Relaxed structures: amorphous Ti46Hf25Zr24Al5 oxide

A learned potential made each cell by melting and quenching, and DFT then relaxed it at 0 K.

A cell of the glass, with its volume free (Al2Hf8O65Ti15Zr8), relaxed in r2SCAN+rVV10:
98
Lattice="10.546 0 0 0 10.546 0 0 0 10.546" pbc="T T T"
Hf 5.629 4.059 0.052
O 1.919 6.238 0.341
O 2.341 0.899 0.387
O 4.008 2.705 0.452
O 1.253 3.276 0.477
O 7.004 5.565 0.536
Hf 0.491 7.563 0.483
Zr 8.244 9.8 0.573
Ti 10.26 4.238 0.703
O 3.884 8.015 0.681
Ti 3.202 9.683 0.739
O 6.489 8.824 0.841
O 8.985 7.825 0.975
O 10.199 0.194 1.101
O 4.366 5.461 1.067
Zr 5.744 7.123 1.376
Ti 2.474 2.552 1.591
O 9.268 3.089 1.607
Ti 7.615 2.409 1.849
O 10.22 5.794 1.792
O 7.621 0.649 1.872
O 6.07 3.551 2.026
O 0.92 8.714 2.306
Ti 3.281 5.518 2.625
O 3.414 9.974 2.633
O 2.078 4.117 2.736
Ti 8.747 7.075 2.731
O 1.525 1.326 2.758
Ti 0.285 10.509 2.754
O 7.023 6.687 2.966
O 4.33 7.269 3.04
O 4 2.336 3.323
O 1.838 6.48 3.35
O 8.763 8.733 3.503
Zr 2.601 8.335 3.61
O 7.566 2.68 3.782
Ti 0.569 5.056 3.918
O 10.356 3.39 4.035
Hf 5.612 3.457 3.993
O 4.335 5.04 4.03
O 9.817 0.662 4.168
O 9.389 5.976 4.198
Hf 3.045 0.899 4.292
O 5.978 8.825 4.506
O 1.533 9.831 4.632
Ti 9.097 2.428 4.841
Zr 5.414 6.908 4.967
Ti 7.648 9.179 4.987
O 6.53 5.033 5.166
O 7.314 0.427 5.279
O 3.348 7.894 5.455
O 0.943 5.315 5.622
O 4.225 0.254 5.672
O 1.767 1.641 5.69
Ti 8.234 5.642 5.654
O 7.462 7.321 5.749
O 5.468 2.761 5.886
Hf 0.177 0.109 5.988
O 8.551 3.762 6.046
O 9.927 1.831 6.546
O 9.125 9.456 6.469
Hf 5.895 0.875 6.556
O 4.909 6.23 6.806
O 0.41 7.675 6.76
O 3.189 3.775 6.88
Ti 1.815 2.795 7.164
Zr 5.138 4.354 7.249
Zr 2.406 8.32 7.168
O 9.023 5.804 7.369
Ti 0.484 5.895 7.399
O 5.873 9.65 7.576
O 7.502 1.847 7.727
O 1.117 9.993 7.701
O 0.485 3.989 7.783
Hf 9.05 3.156 8.03
O 2.161 6.438 8.062
Ti 9.487 8.476 8.052
O 6.859 4.516 8.531
O 2.267 1.677 8.583
O 5.096 1.932 8.588
O 7.816 8.026 8.607
O 3.789 8.363 8.572
O 4.313 4.706 9.14
Al 6.709 1.515 9.221
O 9.937 1.82 9.232
O 10.225 6.989 9.192
Ti 5.677 9.013 9.204
Zr 7.881 6.112 9.322
O 9.699 9.607 9.472
Hf 0.723 0.457 9.634
Zr 3.542 6.528 9.639
O 5.693 7.091 9.648
Al 3.706 1.504 9.666
O 9.267 4.51 9.746
O 7.064 10.446 9.655
O 4.438 10.401 10.076
O 1.66 9.085 10.31
O 7.068 2.595 10.511

A cell of the glass, with its volume free (Al2Hf8O65Ti15Zr8), relaxed in r2SCAN+rVV10:
98
Lattice="10.5178 0 0 0 10.5178 0 0 0 10.5178" pbc="T T T"
Ti 8.701 4.366 0.026
Ti 1.232 3.952 0.131
O 1.972 5.526 0.149
O 5.248 9.78 0.458
O 9.419 0.244 0.638
Al 3.36 6.421 0.72
O 4.403 1.838 0.944
O 8.1 6.01 0.878
O 2.203 0.52 1.043
O 6.777 3.846 1.168
O 10.002 3.825 1.201
O 5.687 7.539 1.343
Zr 9.218 7.604 1.557
O 6.996 1.309 1.677
O 4.361 5.303 1.671
O 1.841 3.196 1.778
Ti 2.073 9.292 1.828
Hf 6.394 5.716 2.005
O 2.645 7.414 2.032
O 7.752 9.058 1.955
Ti 5.817 9.139 2.199
O 0.437 8.508 2.293
Hf 8.625 0.35 2.487
Zr 3.005 1.663 2.57
O 3.962 9.641 2.567
O 10.133 6.097 2.709
O 10.214 1.503 3.031
Hf 6.751 2.813 3.068
Hf 0.241 3.397 3.151
Ti 1.232 6.947 3.352
O 1.882 10.483 3.447
O 8.528 3.864 3.506
O 4.839 2.081 3.585
O 5.888 4.563 3.567
Ti 4.021 5.173 3.629
O 2.106 5.319 3.619
O 7.467 6.691 3.558
O 4.657 6.753 4.034
O 9.44 9.777 4.035
O 7.65 1.348 4.148
O 5.863 9.006 4.088
O 1.896 2.601 4.237
Ti 0.295 0.219 4.521
Hf 9.011 5.613 4.492
O 2.077 8.067 4.593
Hf 3.785 9.169 4.592
O 0.067 4.398 4.942
O 10.369 7.106 4.95
O 3.945 4.118 5.148
Hf 6.246 7.265 5.349
O 3.678 0.35 5.432
Zr 4.68 2.046 5.627
O 10.105 1.438 5.758
Zr 1.99 4.156 5.808
O 6.41 3.187 6.026
Zr 8.062 1.72 6.111
O 7.932 6.096 6.146
O 0.906 9.783 6.132
O 4.449 8.052 6.176
O 2.032 6.206 6.311
Ti 0.945 7.82 6.25
O 6.158 0.69 6.514
O 7.189 8.463 6.741
O 3.21 2.485 6.939
O 5.612 5.945 6.952
O 0.914 3.193 7.175
O 8.522 3.458 7.155
O 8.432 0.286 7.529
Zr 0.987 0.947 7.481
Ti 6.746 4.514 7.458
Zr 3.649 6.779 7.602
O 9.981 7.575 7.614
Ti 8.243 7.159 7.849
Ti 6.694 10.04 7.772
O 3.325 4.847 7.963
O 1.994 7.991 7.966
Al 9.993 3.477 8.071
O 2.502 0.266 8.412
Ti 3.755 3.196 8.54
O 5.02 9.31 8.554
O 7.888 5.508 8.688
O 5.74 3.787 8.818
O 10.474 10.037 8.823
O 10.277 1.913 8.852
O 4.776 1.584 8.982
O 7.332 8.161 9.24
Ti 0.767 8.513 9.279
O 10.241 4.551 9.418
O 7.079 0.471 9.506
Ti 8.99 0.728 9.506
O 2.377 2.87 9.684
O 4.244 6.957 9.727
O 8.185 2.71 9.901
Ti 5.629 8.277 9.908
Zr 3.584 0.297 10.04
O 10.104 7.635 10.348
Hf 6.193 2.146 10.389
O 2.183 8.893 10.467

A cell of the glass, with its volume free (Al2Hf9O69Ti16Zr8), relaxed in r2SCAN+rVV10:
104
Lattice="10.6273 0 0 0 10.6273 0 0 0 10.6273" pbc="T T T"
O 7.346 4.8 0.154
Ti 1.107 6.544 0.21
O 3.036 9.805 0.186
O 7.274 7.449 0.254
O 1.613 2.113 0.437
O 7.297 2.231 0.362
Hf 8.763 0.787 0.635
O 1.325 4.926 1.159
O 6.878 0.023 1.348
O 2.401 7.431 1.294
Zr 1.866 0.274 1.385
O 5.302 3.644 1.399
Ti 8.841 7.325 1.376
Hf 4.233 8.327 1.381
Hf 2.788 3.519 1.523
O 4.872 6.326 1.518
Zr 5.566 1.619 1.61
O 0.016 7.006 2.002
O 8.66 8.987 2.015
O 3.508 1.615 2.138
O 9.323 3.842 2.088
Hf 7.446 4.19 2.057
O 0.649 9.557 2.238
O 9.558 1.021 2.412
O 8.166 6.192 2.623
O 3.261 9.651 2.631
O 5.885 8.475 2.705
O 7.022 2.43 2.916
Zr 0.037 5.074 2.929
Ti 7.075 9.728 2.925
O 3.45 4.575 3.133
O 1.175 3.367 3.3
Zr 1.582 7.942 3.332
O 5.694 0.433 3.513
O 1.475 0.863 3.545
Ti 4.574 5.797 3.482
Ti 10.353 10.541 3.563
O 6.337 4.976 3.74
O 3.657 7.406 3.807
O 1.187 6.21 4.14
Zr 3.579 0.271 4.196
O 10.509 8.684 4.386
O 8.469 10.181 4.406
O 4.391 2.182 4.615
Ti 7.697 6.037 4.584
O 9.257 5.184 4.736
Hf 6.438 2.179 4.786
Ti 1.186 2.495 4.88
O 7.816 7.794 5.089
O 2.307 9.303 5.134
O 8.412 2.609 5.318
O 10.513 0.72 5.451
O 4.656 5.93 5.549
O 2.442 3.769 5.633
Ti 9.192 8.842 5.572
O 4.724 9.881 5.655
O 2.462 1.298 5.846
Zr 3.803 7.898 5.927
O 6.877 0.786 6.104
O 0.162 3.415 6.168
Ti 3.858 2.741 6.319
O 5.677 3.437 6.264
O 7.274 5.386 6.305
Ti 8.76 1.136 6.508
Hf 8.974 4.191 6.631
Ti 6.294 9.614 6.664
O 2.332 6.691 6.769
O 5.683 7.907 6.815
Hf 1.418 10.447 6.802
Ti 5.473 5.217 7.03
O 8.418 9.842 7.018
O 0.233 8.74 7.083
Hf 1.608 4.781 7.28
O 10.351 5.715 7.445
O 3.76 4.179 7.662
O 2.901 8.97 7.742
O 4.179 1.556 7.762
O 8.324 2.45 7.769
O 10.308 0.68 7.898
Al 1.6 7.664 8.1
O 5.93 10.043 8.346
O 8.438 7.77 8.515
O 2.009 0.532 8.646
O 1.278 3.249 8.581
O 8.403 4.767 8.566
O 5.476 6.047 8.684
Al 9.285 6.25 8.803
Zr 9.856 9.481 8.877
O 5.955 3.482 9.094
Zr 3.962 10.299 9.103
Ti 4.317 2.81 9.152
O 1.789 6.097 9.155
Ti 0.669 1.801 9.414
Ti 7.906 3.247 9.512
O 0.685 8.26 9.539
Ti 6.922 8.515 9.536
O 8.126 9.918 9.905
O 9.532 2.365 10.03
O 5.087 8.637 10.174
O 4.607 1.344 10.285
O 3.594 4.119 10.336
O 10.597 0.096 10.504
Hf 5.402 5.225 10.512
O 9.804 6.379 10.471

A cell of the glass, with its volume free (Al2Hf8O67Ti16Zr8), relaxed in r2SCAN+rVV10:
101
Lattice="10.4698 0 0 0 10.4698 0 0 0 10.4698" pbc="T T T"
O 5.866 0.167 0.002
O 0.406 1.842 0.155
O 2.313 3.682 0.412
O 9.729 7.223 0.375
O 7.959 9.199 0.623
Zr 1.513 10.358 0.6
Ti 0.984 6.561 0.744
O 10.407 4.817 0.991
Ti 8.623 5.391 0.972
O 7.824 3.757 1.227
Hf 4.014 4.438 1.164
Zr 3.668 7.902 1.202
O 1.641 8.315 1.226
O 4.606 2.325 1.387
Ti 0.928 3.076 1.381
O 5.466 6.155 1.398
O 3.391 10.093 1.519
O 7.413 1.371 1.614
O 5.517 8.578 1.61
Ti 6.61 10.075 1.662
O 2.573 6.067 1.774
O 10.23 10.113 1.755
O 7.978 6.593 2.191
Zr 9.323 8.314 2.209
O 1.747 1.38 2.339
Ti 3.956 1.086 2.602
O 9.981 2.594 2.805
Ti 7.921 2.651 2.889
O 0.227 6.972 2.982
O 5.575 0.283 3.121
O 1.469 4.176 3.119
O 4.103 4.585 3.132
Hf 6.213 7.277 3.104
O 7.529 9.001 3.096
Zr 0.019 0.682 3.433
O 4.03 7.431 3.415
O 6.31 2.982 3.529
O 8.639 4.277 3.902
Hf 2.552 5.835 3.86
O 8.427 1.012 4.069
O 3.7 2.244 4.09
Ti 0.049 3.98 4.22
O 9.976 9.226 4.168
O 6.154 5.654 4.301
O 3.27 10.193 4.508
Ti 4.986 3.74 4.596
Ti 6.96 10.293 4.638
O 5.811 8.512 4.925
O 8.616 6.832 4.962
O 2.16 7.598 5.023
Ti 3.777 8.558 5.012
Hf 0.044 7.509 5.051
Ti 7.708 5.272 5.219
O 0.699 5.521 5.197
O 0.824 0.554 5.334
O 3.634 5.012 5.444
O 0.778 3.024 5.545
O 5.95 0.843 5.644
Zr 2.732 1.408 5.728
O 6.474 3.863 5.954
O 7.9 9.415 5.998
O 4.349 2.793 6.356
O 9.028 4.366 6.485
Zr 9.741 10.394 6.503
O 4.281 8.023 6.825
O 8.322 1.456 6.892
O 0.083 8.494 6.928
Hf 6.391 2.201 7.039
Hf 6.451 8.195 6.997
O 3.381 0.264 7.148
Hf 0.589 4.485 7.142
O 7.217 6.234 7.067
Ti 3.612 4.34 7.193
O 2.226 5.658 7.48
O 2.172 3.077 7.716
O 0.076 1.022 8
Ti 8.289 5.141 8.041
O 6.119 9.908 8.044
O 4.717 5.37 8.115
O 9.903 6.027 8.126
Al 9.053 2.124 8.387
O 8.381 8.599 8.444
Hf 3.382 7.079 8.451
O 7.599 3.326 8.578
O 5.313 1.938 8.741
O 10.287 3.391 8.668
Ti 10.204 7.965 8.82
Zr 4.223 0.126 8.923
O 5.764 7.514 8.944
Al 1.217 2.106 8.963
Ti 7.472 9.863 9.444
O 8.133 1.085 9.532
O 1.421 6.936 9.486
O 2.514 1.015 9.616
O 3.47 8.8 9.647
O 0.391 9.38 9.567
O 7.705 5.725 9.848
Ti 5.784 6.017 9.947
O 3.818 6.242 10.218
O 5.494 4.142 10.274
Zr 6.502 2.363 10.435

A cell of the glass, with its volume free (Hf9O68Ti16Zr9), relaxed in r2SCAN+rVV10:
102
Lattice="10.6383 0 0 0 10.6383 0 0 0 10.6383" pbc="T T T"
O 7.143 9.128 0.186
O 1.674 3.582 0.259
O 9.898 10.257 0.316
O 5.426 6.438 0.535
O 2.283 1.031 0.649
Ti 7.513 2.652 0.551
O 5.729 2.994 0.591
Hf 3.438 7.736 0.715
Ti 4.736 4.84 0.997
O 7.717 0.796 1.287
O 3.065 5.69 1.338
O 9.932 2.267 1.401
Zr 9.542 6.466 1.391
O 8.001 3.863 1.725
O 3.512 3.172 1.756
O 0.216 4.998 1.806
O 4.689 0.889 1.873
Ti 9.721 0.606 1.973
Ti 1.904 4.345 2.147
O 4.661 8.822 2.086
Hf 6.304 10.053 2.101
O 0.694 10.53 2.549
Zr 2.478 1.018 2.591
O 2.314 7.909 2.585
O 5.417 4.419 2.839
O 8.029 6.19 2.818
O 9.973 7.911 2.782
Ti 5.016 2.439 2.856
O 7.451 8.77 2.887
O 1.353 2.708 3.202
O 6.769 2.38 3.494
O 9.062 0.591 3.655
Hf 7.452 4.403 3.653
O 4.633 6.696 3.678
Ti 3.834 8.287 3.696
O 2.71 4.818 3.81
Zr 0.848 8.833 3.765
O 2.787 10.096 3.943
O 6.27 0.052 4.135
O 3.78 2.126 4.075
Hf 8.331 7.677 4.253
Ti 7.741 1.279 4.668
Ti 4.404 5.177 4.654
O 8.641 3.168 4.922
O 0.451 5.301 5.04
Zr 1.905 3.359 5.087
O 6.095 4.588 5.233
O 8.299 5.759 5.214
O 2.097 7.939 5.311
O 10.084 7.958 5.349
O 4.574 8.986 5.278
O 0.65 10.204 5.389
O 6.761 7.765 5.639
O 8.155 9.761 5.614
Ti 9.656 4.544 5.896
Ti 6.19 9.753 5.887
O 3.631 3.84 6.038
Zr 2.675 10.009 6.058
O 2.294 1.528 6.196
O 4.506 6.306 6.166
O 6.875 1.218 6.339
Ti 0.753 6.846 6.39
O 0.366 3.275 6.486
Hf 6.592 6.05 6.633
Hf 9.852 9.682 6.715
O 4.494 0.27 6.758
O 9.48 1.141 7.141
Zr 4.234 2.264 7.242
O 2.174 5.829 7.345
O 10.099 5.767 7.301
O 8.16 4.318 7.391
Hf 0.768 1.682 7.674
Ti 3.693 6.956 7.739
O 0.441 8.097 7.687
O 3.393 8.769 7.684
Hf 7.716 2.341 7.788
O 5.855 3.09 7.92
O 6.269 9.365 7.883
O 1.184 10.401 7.937
O 7.85 6.781 8.14
O 5.396 6.481 8.364
O 2.579 2.786 8.536
Ti 4.703 9.87 8.602
O 9.095 9.509 8.674
Ti 8.937 5.381 8.838
O 4.458 0.978 9.193
Zr 2.13 4.873 9.255
O 7.521 1.266 9.455
O 0.063 2.019 9.489
O 2.952 6.686 9.524
O 0.047 4.97 9.593
Zr 0.518 9.06 9.662
O 8.541 3.572 9.769
Zr 6.616 7.412 9.754
O 3.995 4.285 9.987
O 4.787 8.673 9.98
Ti 8.275 10.338 10.05
Hf 3.571 2.254 10.482
O 8.145 6.159 10.483
Ti 10.44 3.308 10.618
O 10.471 7.494 10.591
O 2.203 9.042 10.617

A cell of the glass, with its volume free (Al2Hf9O67Ti15Zr8), relaxed in r2SCAN+rVV10:
101
Lattice="10.6365 0 0 0 10.6365 0 0 0 10.6365" pbc="T T T"
O 2.289 3.531 0.243
O 4.225 1.629 0.687
Ti 8.165 2.629 0.74
O 2.688 9.542 0.778
O 0.445 7.478 0.874
O 9.112 9.142 0.924
O 6.318 2.879 0.973
Ti 0.887 4.429 1.119
O 7.031 5.832 1.215
Ti 9.383 7.006 1.215
O 7.602 0.625 1.438
O 1.624 1.083 1.485
O 4.01 7.499 1.489
O 4.566 4.676 1.596
O 5.202 9.733 1.605
O 9.891 5.365 1.866
Hf 5.664 1.038 1.994
O 1.96 5.425 2.085
O 0.222 3.148 2.355
O 8.252 3.386 2.4
Ti 3.596 6.118 2.507
Hf 6.474 4.571 2.653
O 8.507 7.743 2.763
Hf 3.445 9.268 2.843
Zr 8.592 9.864 2.948
O 10.041 0.444 2.991
Ti 0.953 1.404 3.034
O 4.178 0.54 3.306
Al 9.574 4.22 3.313
O 2.699 2.634 3.588
O 5.821 2.667 3.608
O 5.152 5.824 3.735
O 6.942 0.133 3.802
O 2.916 7.461 3.829
O 1.868 10.22 3.812
O 8.126 5.293 3.952
O 10.574 6.768 4.279
Ti 4.255 1.988 4.429
Ti 8.84 6.978 4.47
O 4.835 8.835 4.457
O 8.785 2.384 4.844
O 10.622 4.161 4.807
O 8.721 9.097 4.932
O 0.784 1.639 5.03
O 2.786 5.309 5.052
Ti 4.718 7.049 5.105
Ti 7.108 1.855 5.237
Hf 1.94 3.559 5.189
O 6.749 7.456 5.153
Hf 6.503 9.544 5.443
O 5.319 0.935 5.599
Hf 1.53 6.839 5.582
Ti 1.318 10.504 5.618
O 0.723 8.714 5.963
O 3.595 2.669 6.067
Ti 9.952 2.921 6.207
O 6.686 3.247 6.288
O 7.638 0.419 6.396
O 9.06 6.954 6.486
O 3.334 7.464 6.457
O 2.756 0.081 6.574
O 5.5 6.298 6.791
Al 7.206 6.917 6.86
O 10.553 0.222 6.998
O 1.053 3.136 7.001
Hf 9.526 9.058 6.985
O 9.28 4.366 7.175
O 1.099 5.803 7.344
O 7.452 8.651 7.305
O 5.39 9.874 7.306
Zr 4.225 1.095 7.49
O 9.022 2.13 7.81
Zr 7.48 3.552 8.112
Ti 6.87 10.509 8.139
O 7.643 5.775 8.192
Zr 4.052 6.618 8.187
O 6.246 1.606 8.437
Hf 9.847 6.025 8.357
O 10.499 7.981 8.529
Ti 10.22 1.025 8.728
Hf 1.716 3.946 8.737
O 8.812 10.158 8.724
O 3.377 2.436 8.87
O 3.417 4.988 9.042
O 3.022 7.91 9.341
O 3.837 10.537 9.268
O 0.834 2.183 9.363
O 5.944 4.435 9.418
O 5.573 7.224 9.591
O 0.839 10.39 9.594
O 0.358 5.005 9.826
O 6.551 9.85 9.938
Ti 6.907 5.962 10.042
O 8.343 3.828 10.077
O 8.725 6.711 10.127
Zr 1.265 8.533 10.071
Zr 2.406 1.04 10.329
O 9.189 1.315 10.39
Zr 4.571 8.997 10.448
Zr 4.431 3.527 10.545
Ti 8.269 10.294 10.56
